Relaxed structures: Nb on AlGaSb2(001)

The contact is strained to fit the semiconductor's face, in one or more orientations, and the learned potential PET-MAD chose the terminations. DFT then relaxed each cell, with the semiconductor's middle held.

A periodic cell with two interfaces (Al17Ga17Nb54Sb34), relaxed in r2SCAN:
122
Lattice="8.7165 0 0 0 8.7165 0 1.5389 -0.0286 37.1879" pbc="T T T"
Sb 2.179 0 0
Sb 6.537 0 0
Sb 2.179 4.358 0
Sb 6.537 4.358 0
Al 2.179 2.179 1.544
Al 6.537 2.179 1.544
Al 2.179 6.537 1.544
Al 6.537 6.537 1.544
Sb 4.358 2.179 3.088
Sb 8.716 2.179 3.088
Sb 4.358 6.537 3.088
Sb 8.716 6.537 3.088
Ga 4.358 0 4.62
Ga 8.716 0 4.62
Ga 4.358 4.358 4.62
Ga 8.716 4.358 4.62
Sb 2.179 0 6.152
Sb 6.537 0 6.152
Sb 2.179 4.358 6.152
Sb 6.537 4.358 6.152
Al 2.116 2.175 7.678
Al 6.492 2.178 7.747
Al 2.116 6.54 7.678
Al 6.492 6.539 7.747
Sb 4.205 2.167 9.304
Sb 8.733 2.185 9.282
Sb 4.205 6.518 9.304
Sb 8.733 6.515 9.282
Ga 0.927 4.338 10.988
Al 3.638 4.339 10.969
Sb 6.567 4.337 10.99
Ga 0.887 8.696 10.998
Ga 3.587 8.696 11.005
Sb 6.594 8.695 10.951
Nb 5.233 2.143 12.184
Nb 2.409 2.152 12.234
Nb 8.262 2.162 12.179
Nb 2.408 6.519 12.236
Nb 5.233 6.53 12.185
Nb 8.262 6.509 12.18
Nb 1.508 4.334 13.642
Nb 4.41 4.336 13.618
Nb 1.493 8.693 13.649
Nb 4.402 8.694 13.635
Nb 7.318 4.335 13.704
Nb 7.318 8.693 13.688
Nb 3.471 2.156 14.993
Nb 6.372 2.152 15.016
Nb 9.298 2.158 14.989
Nb 3.471 6.512 14.993
Nb 6.372 6.517 15.016
Nb 9.298 6.51 14.989
Nb 2.505 4.334 16.452
Nb 5.408 4.334 16.457
Nb 8.308 4.334 16.457
Nb 2.505 8.692 16.454
Nb 5.406 8.692 16.463
Nb 8.307 8.692 16.454
Nb 1.553 2.153 17.836
Nb 4.449 2.155 17.843
Nb 7.359 2.155 17.809
Nb 1.553 6.514 17.836
Nb 4.449 6.512 17.843
Nb 7.359 6.512 17.809
Nb 3.502 4.333 19.212
Nb 6.394 4.333 19.204
Nb 9.313 4.333 19.206
Nb 3.499 8.692 19.214
Nb 6.394 8.692 19.204
Nb 9.312 8.692 19.208
Nb 2.541 2.155 20.678
Nb 5.452 2.154 20.677
Nb 8.348 2.154 20.671
Nb 2.541 6.512 20.678
Nb 5.452 6.513 20.677
Nb 8.348 6.513 20.671
Nb 1.616 4.334 22.012
Nb 4.535 4.334 22.01
Nb 7.442 4.334 22.011
Nb 1.619 8.692 22.011
Nb 4.532 8.692 22.013
Nb 7.444 8.692 22.01
Nb 6.603 2.154 23.48
Nb 9.372 2.154 23.453
Nb 6.603 6.513 23.48
Nb 9.372 6.514 23.453
Nb 3.603 2.155 23.552
Nb 3.603 6.513 23.552
Ga 8.075 4.333 24.706
Ga 8.074 8.692 24.705
Sb 2.135 4.334 24.849
Sb 5.263 4.333 24.793
Sb 2.135 8.692 24.849
Sb 5.261 8.691 24.796
Al 8.074 2.155 26.295
Al 8.074 6.511 26.295
Al 3.713 2.153 26.355
Al 3.713 6.512 26.355
Sb 5.913 2.153 27.947
Sb 5.913 6.51 27.947
Sb 1.513 2.152 27.957
Sb 1.513 6.51 27.957
Ga 1.527 4.331 29.501
Ga 5.907 4.331 29.494
Ga 1.527 8.689 29.501
Ga 5.907 8.689 29.494
Sb 3.718 4.33 31.036
Sb 8.076 4.33 31.036
Sb 3.718 8.688 31.036
Sb 8.076 8.688 31.036
Al 3.718 2.151 32.58
Al 8.076 2.151 32.58
Al 3.718 6.509 32.58
Al 8.076 6.509 32.58
Sb 1.539 2.151 34.124
Sb 5.897 2.151 34.124
Sb 1.539 6.509 34.124
Sb 5.897 6.509 34.124
Ga 1.539 4.33 35.656
Ga 5.897 4.33 35.656
Ga 1.539 8.688 35.656
Ga 5.897 8.688 35.656

A periodic cell with two interfaces (Al21Ga21Nb65Sb46), relaxed in r2SCAN:
153
Lattice="4.3582 8.7165 0 -8.7165 4.3582 0 -2.0491 0.8767 38.9208" pbc="T T T"
Sb -6.537 4.358 0
Sb -2.179 4.358 0
Sb 2.179 4.358 0
Sb -2.179 8.716 0
Sb 2.179 8.716 0
Al -2.179 2.179 1.544
Al -6.537 6.537 1.544
Al -2.179 6.537 1.544
Al 2.179 6.537 1.544
Al -2.179 10.896 1.544
Sb -4.358 2.179 3.088
Sb 0 2.179 3.088
Sb -4.358 6.537 3.088
Sb 0 6.537 3.088
Sb -4.358 10.896 3.088
Ga -8.716 4.358 4.62
Ga -4.358 4.358 4.62
Ga 0 4.358 4.62
Ga -4.358 8.716 4.62
Ga 0 8.716 4.62
Sb -6.537 4.358 6.152
Sb -2.179 4.358 6.152
Sb -6.537 8.716 6.152
Sb -2.179 8.716 6.152
Sb 2.179 8.716 6.152
Al -2.2 2.189 7.721
Al -2.31 6.505 7.712
Al -6.431 6.573 7.731
Al 2.236 6.553 7.696
Al -2.284 10.865 7.682
Sb -4.432 2.186 9.238
Sb 0.017 2.307 9.232
Sb -0.032 6.486 9.174
Sb -4.381 10.632 9.297
Sb -4.339 6.851 9.404
Ga -7.829 4.282 9.983
Ga -5.351 4.502 10.308
Ga -0.399 8.647 10.786
Al 0.312 4.46 10.924
Sb -6.06 8.458 12.422
Sb -2.799 9.755 12.431
Sb -1.864 6.351 12.504
Sb 1.606 7.466 12.488
Sb -3.737 2.208 12.631
Sb -8.272 4.36 12.625
Ga -4.972 5.37 12.753
Ga -0.704 3.057 12.873
Nb -0.615 8.616 13.849
Nb 0.416 5.293 13.94
Nb -6.054 3.182 14.026
Nb -4.986 10.75 14.006
Nb -3.899 7.571 14.088
Nb -1.728 0.944 14.178
Nb -2.811 4.295 14.233
Nb -7.16 6.43 14.166
Nb 1.525 7.499 15.535
Nb -2.798 9.71 15.529
Nb -3.91 2.067 15.648
Nb -8.254 4.228 15.633
Nb -4.99 5.349 15.623
Nb -1.712 6.453 15.583
Nb -6.093 8.624 15.553
Nb -0.639 3.163 15.66
Nb 0.47 5.342 17.141
Nb -0.643 8.594 17.122
Nb -1.729 0.945 17.232
Nb -6.095 3.153 17.161
Nb -2.821 4.266 17.244
Nb -7.156 6.438 17.193
Nb -3.9 7.546 17.173
Nb -4.997 10.769 17.154
Nb 1.544 7.498 18.74
Nb -3.916 2.043 18.79
Nb -0.627 3.157 18.819
Nb -8.27 4.233 18.808
Nb -4.994 5.345 18.806
Nb -1.691 6.438 18.773
Nb -6.073 8.618 18.779
Nb -2.798 9.703 18.753
Nb -6.085 3.14 20.344
Nb -2.795 4.241 20.337
Nb 0.488 5.349 20.336
Nb -7.168 6.434 20.347
Nb -3.889 7.534 20.296
Nb -0.602 8.597 20.343
Nb -4.986 10.772 20.323
Nb -1.721 0.961 20.359
Nb -3.889 2.06 21.937
Nb -8.243 4.233 21.932
Nb -4.969 5.32 21.922
Nb -1.67 6.444 21.907
Nb -2.792 9.676 21.933
Nb -0.582 3.161 21.974
Nb 1.578 7.497 21.981
Nb -6.062 8.619 21.966
Nb -1.686 0.959 23.509
Nb -6.067 3.113 23.521
Nb -2.727 4.227 23.481
Nb -7.05 6.389 23.522
Nb -3.875 7.505 23.487
Nb -0.598 8.621 23.536
Nb 0.543 5.346 23.552
Nb -4.982 10.78 23.564
Nb -4.772 5.198 24.942
Nb -1.655 6.464 24.944
Nb -0.397 3.06 24.984
Nb -2.847 9.639 25.032
Nb -3.89 2.173 25.139
Nb -8.261 4.26 25.056
Nb 1.561 7.534 25.143
Nb -6.041 8.574 25.153
Al -6.194 3.23 26.407
Al -2.415 4.24 26.36
Al -6.741 6.118 26.446
Sb -1.772 1.049 26.531
Sb -3.866 7.311 26.574
Sb -0.707 8.792 26.577
Sb -4.917 10.786 26.611
Sb 0.404 5.305 26.677
Nb -8.731 7.106 27.849
Ga -4.113 2.894 27.959
Al -8.366 4.328 28.222
Al 0.022 7.264 28.644
Sb -2.009 11.757 29.551
Sb -2.081 3.102 29.713
Sb -2.403 7.321 29.696
Sb -6.845 7.351 29.74
Sb -6.264 11.872 29.704
Ga -6.35 5.193 31.201
Ga -2.051 9.496 31.187
Ga -6.381 9.615 31.189
Ga -2.061 5.276 31.286
Ga 2.28 9.614 31.289
Sb -8.586 5.235 32.769
Sb -4.228 5.235 32.769
Sb 0.13 5.235 32.769
Sb -4.228 9.593 32.769
Sb 0.13 9.593 32.769
Al -4.228 3.056 34.313
Al -8.586 7.414 34.313
Al -4.228 7.414 34.313
Al 0.13 7.414 34.313
Al -4.228 11.772 34.313
Sb -2.049 3.056 35.857
Sb -6.407 7.414 35.857
Sb -2.049 7.414 35.857
Sb -6.407 11.772 35.857
Sb -2.049 11.772 35.857
Ga -6.407 5.235 37.389
Ga -2.049 5.235 37.389
Ga -6.407 9.593 37.389
Ga -2.049 9.593 37.389
Ga 2.309 9.593 37.389

A periodic cell with two interfaces (Al24Ga25Nb84Sb55), relaxed in r2SCAN:
188
Lattice="-8.7165 0 0 -4.3582 -13.0747 0 -3.3256 -3.9063 39.4085" pbc="T T T"
Sb -10.896 -8.716 0
Sb -6.537 -8.716 0
Sb -6.537 -4.358 0
Sb -2.179 -4.358 0
Sb -6.537 0 0
Sb -2.179 0 0
Al -10.896 -10.896 1.544
Al -6.537 -10.896 1.544
Al -10.896 -6.537 1.544
Al -6.537 -6.537 1.544
Al -6.537 -2.179 1.544
Al -2.179 -2.179 1.544
Sb -8.717 -10.896 3.088
Sb -4.358 -10.896 3.088
Sb -8.716 -6.537 3.088
Sb -4.358 -6.537 3.088
Sb -8.717 -2.179 3.088
Sb -4.358 -2.179 3.088
Ga -13.075 -13.075 4.62
Ga -8.716 -13.075 4.62
Ga -8.716 -8.716 4.62
Ga -4.358 -8.716 4.62
Ga -8.717 -4.358 4.62
Ga -4.358 -4.358 4.62
Sb -10.896 -13.075 6.152
Sb -6.537 -13.075 6.152
Sb -10.896 -8.716 6.152
Sb -6.537 -8.716 6.152
Sb -6.537 -4.358 6.152
Sb -2.179 -4.358 6.152
Al -11.078 -10.906 7.689
Al -6.546 -10.906 7.706
Al -10.697 -6.596 7.745
Al -6.341 -6.499 7.706
Al -6.669 -2.172 7.735
Al -2.232 -2.172 7.721
Sb -8.851 -11.558 9.118
Sb -4.461 -1.438 9.167
Sb -4.464 -10.462 9.272
Sb -8.45 -6.468 9.278
Sb -4.133 -6.407 9.28
Sb -8.834 -2.452 9.336
Ga -13.3 -12.968 9.909
Ga -8.616 -4.652 11.335
Sb -10.593 -8.807 11.61
Ga -7.897 -7.674 11.594
Ga -5.007 -7.397 11.657
Ga -2.736 -5.834 11.68
Sb -5.681 -4.424 11.726
Sb -6.471 -12.938 11.821
Ga -9.062 -11.219 11.789
Sb -11.552 -12.921 11.906
Ga -4.312 -1.646 11.853
Nb -9.714 -6.529 13.692
Nb -11.065 -10.803 13.91
Nb -8.728 -9.133 13.867
Nb -12.042 -8.143 13.896
Nb -6.528 -7.29 13.864
Nb -7.505 -4.709 13.928
Nb -4.238 -5.609 13.984
Nb -8.12 -2.068 13.966
Nb -10.07 -13.472 14.107
Nb -13.379 -12.658 14.08
Nb -7.823 -11.744 14.066
Sb -5.55 -9.952 14.091
Sb -10.515 -3.869 14.138
Nb -4.989 -2.957 14.109
Nb -7.013 -14.334 14.157
Nb -10.369 -8.659 16.27
Nb -4.859 -7.782 16.309
Nb -8.082 -6.938 16.273
Nb -11.249 -6.076 16.284
Nb -5.751 -5.215 16.348
Nb -11.77 -13.031 16.378
Nb -6.236 -12.161 16.42
Nb -9.466 -11.241 16.376
Nb -12.608 -10.401 16.431
Nb -7.215 -9.499 16.422
Nb -8.876 -4.373 16.418
Nb -6.582 -2.599 16.391
Nb -9.729 -1.724 16.417
Nb -8.574 -13.886 16.454
Nb -3.436 -3.466 16.493
Nb -7.831 -11.703 18.746
Nb -11.948 -8.254 18.715
Nb -6.434 -7.402 18.729
Nb -9.66 -6.524 18.721
Nb -4.115 -5.638 18.728
Nb -8.162 -2.167 18.724
Nb -6.976 -14.379 18.796
Nb -10.164 -13.445 18.761
Nb -13.365 -12.585 18.756
Nb -11.021 -10.836 18.764
Nb -5.534 -9.975 18.752
Nb -8.776 -9.095 18.755
Nb -7.291 -4.813 18.773
Nb -10.496 -3.935 18.757
Nb -4.998 -3.018 18.819
Nb -14.084 -14.794 21.127
Nb -11.724 -13.03 21.105
Nb -6.208 -12.152 21.134
Nb -9.453 -11.274 21.109
Nb -12.658 -10.405 21.135
Nb -4.814 -7.834 21.109
Nb -8.007 -7.006 21.114
Nb -11.25 -6.118 21.102
Nb -5.75 -5.25 21.101
Nb -3.36 -3.486 21.133
Nb -6.544 -2.594 21.125
Nb -8.559 -13.869 21.163
Nb -7.117 -9.584 21.184
Nb -10.33 -8.681 21.182
Nb -8.916 -4.398 21.152
Nb -12.493 -15.277 23.448
Nb -13.282 -12.607 23.413
Nb -4.172 -5.652 23.387
Nb -6.947 -14.348 23.461
Nb -10.166 -13.425 23.475
Nb -7.801 -11.662 23.507
Nb -11.099 -10.777 23.5
Nb -6.366 -7.493 23.484
Nb -9.603 -6.605 23.515
Nb -7.303 -4.839 23.484
Nb -10.492 -3.952 23.493
Nb -4.946 -2.998 23.484
Nb -8.698 -9.127 23.644
Nb -11.957 -8.257 23.622
Nb -5.48 -10.014 23.663
Nb -8.462 -13.774 25.708
Nb -8.788 -4.43 25.725
Nb -11.863 -13.117 25.84
Sb -9.632 -11.187 25.84
Sb -11.493 -6.092 25.766
Nb -6.524 -2.574 25.771
Nb -14.18 -14.943 25.855
Sb -5.951 -12.223 25.912
Nb -5.626 -5.182 25.855
Nb -3.367 -3.39 25.893
Nb -7.163 -9.751 26.045
Sb -7.777 -7.047 25.967
Nb -12.481 -10.305 26.104
Nb -4.973 -7.947 26.101
Nb -10.218 -8.473 26.173
Al -12.438 -15.169 27.916
Al -7.548 -14.763 28.044
Sb -10.104 -13.455 28.053
Sb -10.2 -3.885 28.067
Sb -5.314 -3.622 28.205
Al -5.446 -9.411 28.407
Al -9.947 -9.687 28.529
Al -9.88 -6.765 28.505
Al -5.478 -6.477 28.51
Sb -7.658 -10.326 29.901
Sb -12.114 -10.391 29.995
Sb -12.024 -6.183 30.136
Sb -7.697 -6.204 30.089
Sb -12.74 -14.777 30.494
Sb -6.956 -14.732 30.57
Ga -12.068 -12.49 31.704
Ga -7.655 -12.421 31.692
Ga -12.047 -8.3 31.719
Ga -7.681 -8.285 31.699
Ga -7.716 -4.032 31.698
Ga -3.293 -4.02 31.721
Sb -14.221 -12.623 33.256
Sb -9.863 -12.623 33.256
Sb -9.863 -8.264 33.256
Sb -5.505 -8.264 33.256
Sb -9.863 -3.906 33.256
Sb -5.505 -3.906 33.256
Al -14.221 -14.802 34.801
Al -9.863 -14.802 34.801
Al -9.863 -10.444 34.801
Al -5.505 -10.444 34.801
Al -9.863 -6.085 34.801
Al -5.505 -6.085 34.801
Sb -12.042 -14.802 36.345
Sb -7.684 -14.802 36.345
Sb -12.042 -10.444 36.345
Sb -7.684 -10.444 36.345
Sb -12.042 -6.085 36.345
Sb -7.684 -6.085 36.345
Ga -12.042 -12.623 37.877
Ga -7.684 -12.623 37.877
Ga -12.042 -8.264 37.877
Ga -7.684 -8.264 37.877
Ga -7.684 -3.906 37.877
Ga -3.326 -3.906 37.877

A periodic cell with two interfaces (Al20Ga26Nb65Sb44), relaxed in r2SCAN:
155
Lattice="4.3582 8.7165 0 -8.7165 4.3582 0 -3.7817 1.6679 38.8072" pbc="T T T"
Sb -6.537 4.358 0
Sb -2.179 4.358 0
Sb 2.179 4.358 0
Sb -2.179 8.716 0
Sb 2.179 8.716 0
Al -2.179 2.179 1.544
Al -6.537 6.537 1.544
Al -2.179 6.537 1.544
Al 2.179 6.537 1.544
Al -2.179 10.896 1.544
Sb -4.358 2.179 3.088
Sb 0 2.179 3.088
Sb -4.358 6.537 3.088
Sb 0 6.537 3.088
Sb -4.358 10.896 3.088
Ga -8.716 4.358 4.62
Ga -4.358 4.358 4.62
Ga 0 4.358 4.62
Ga -4.358 8.716 4.62
Ga 0 8.716 4.62
Sb -6.537 4.358 6.152
Sb -2.179 4.358 6.152
Sb -6.537 8.716 6.152
Sb -2.179 8.716 6.152
Sb 2.179 8.716 6.152
Al -6.577 6.492 7.696
Al -2.264 6.507 7.661
Al 2.285 6.579 7.686
Al -2.242 10.906 7.729
Al -2.115 2.223 7.774
Sb 0.001 6.562 9.08
Sb -4.346 5.99 9.249
Sb -4.448 2.537 9.259
Sb -8.628 6.491 9.361
Sb -4.383 11.155 9.434
Ga -4.69 8.492 9.849
Ga -0.331 8.837 10.328
Ga -7.514 8.812 10.475
Ga -4.15 5.047 12.004
Sb -2.583 8.278 11.982
Sb -1.182 3.963 12.079
Nb 0.29 6.62 12.11
Sb 1.749 9.383 12.075
Nb -5.361 9.617 12.134
Nb -1.035 10.967 12.133
Sb -6.643 6.679 12.247
Ga -3.898 12.14 12.256
Nb -9.047 5.884 13.54
Nb -3.293 2.981 13.706
Nb -6.179 4.35 13.761
Nb -1.935 6.043 13.754
Nb -7.65 8.877 13.758
Nb -6.168 11.632 13.763
Nb -0.383 8.807 13.875
Nb -4.594 7.389 13.963
Nb -3.205 10.245 13.982
Nb -1.118 3.731 15.321
Nb -6.923 6.604 15.379
Nb 1.857 9.515 15.358
Nb -4.007 5.181 15.487
Nb 0.328 6.621 15.462
Nb -5.464 9.516 15.523
Nb -1.065 10.981 15.488
Nb -4.005 12.428 15.46
Nb -2.536 8.09 15.627
Nb -3.248 2.997 17.047
Nb -9.095 5.882 16.982
Nb -6.21 4.441 17.127
Nb -1.84 5.908 17.133
Nb -7.673 8.779 17.103
Nb -0.331 8.805 17.123
Nb -6.181 11.698 17.105
Nb -4.773 7.329 17.171
Nb -3.282 10.239 17.218
Nb -1.088 3.739 18.745
Nb 1.84 9.543 18.749
Nb -6.959 6.582 18.826
Nb 0.351 6.619 18.804
Nb -1.099 11.007 18.824
Nb -4.008 12.413 18.819
Nb -4.025 5.184 18.855
Nb -2.542 8.076 18.93
Nb -5.485 9.477 18.875
Nb -3.261 3.077 20.41
Nb -9.092 5.897 20.469
Nb -7.632 8.78 20.505
Nb -0.349 8.839 20.49
Nb -6.17 11.633 20.482
Nb -6.211 4.436 20.595
Nb -1.814 5.955 20.567
Nb -4.779 7.334 20.604
Nb -3.325 10.188 20.589
Nb 1.796 9.57 21.98
Nb -1.108 3.758 22.12
Nb -1.096 10.954 22.096
Nb -3.985 5.206 22.249
Nb 0.41 6.691 22.153
Nb -5.479 9.423 22.231
Nb -3.998 12.409 22.195
Nb -6.969 6.536 22.278
Nb -2.519 8.124 22.264
Ga -3.294 2.925 23.589
Nb -6.065 11.72 23.663
Nb -1.663 6.027 23.765
Nb -7.796 8.693 23.825
Nb -3.259 10.225 23.934
Nb -5.949 4.104 23.961
Nb -9.546 5.897 23.964
Nb -4.713 7.187 23.989
Nb -0.135 9.119 23.961
Ga -7.197 6.29 25.076
Ga -8.177 11.086 25.107
Ga -3.64 4.945 25.154
Ga -3.97 12.515 25.165
Sb -5.61 9.462 25.478
Sb -2.311 8.082 25.636
Sb -1.255 3.799 25.729
Ga -1.147 10.747 25.995
Sb -6.785 13.383 26.109
Sb -5.354 5.974 26.877
Al -5.835 3.513 28.007
Al -5.94 9.276 28.248
Al -1.573 4.715 28.285
Al -1.735 7.353 28.253
Al -6.095 11.9 28.292
Sb -8.078 8.252 29.519
Sb -3.756 12.557 29.47
Sb -3.725 3.808 29.616
Sb 0.435 8.194 29.641
Sb -3.846 8.257 29.597
Ga -8.118 6.028 31.06
Ga -3.831 6.029 31.117
Ga -3.751 10.435 31.122
Ga -8.15 10.373 31.154
Ga 0.58 10.373 31.152
Sb -10.319 6.026 32.655
Sb -5.961 6.026 32.655
Sb -1.603 6.026 32.655
Sb -5.961 10.384 32.655
Sb -1.603 10.384 32.655
Al -5.961 3.847 34.199
Al -10.319 8.205 34.199
Al -5.961 8.205 34.199
Al -1.603 8.205 34.199
Al -5.961 12.564 34.199
Sb -3.782 3.847 35.744
Sb -8.14 8.205 35.744
Sb -3.782 8.205 35.744
Sb -8.14 12.564 35.744
Sb -3.782 12.563 35.744
Ga -8.14 6.026 37.275
Ga -3.782 6.026 37.275
Ga -8.14 10.384 37.275
Ga -3.782 10.384 37.275
Ga 0.577 10.384 37.275
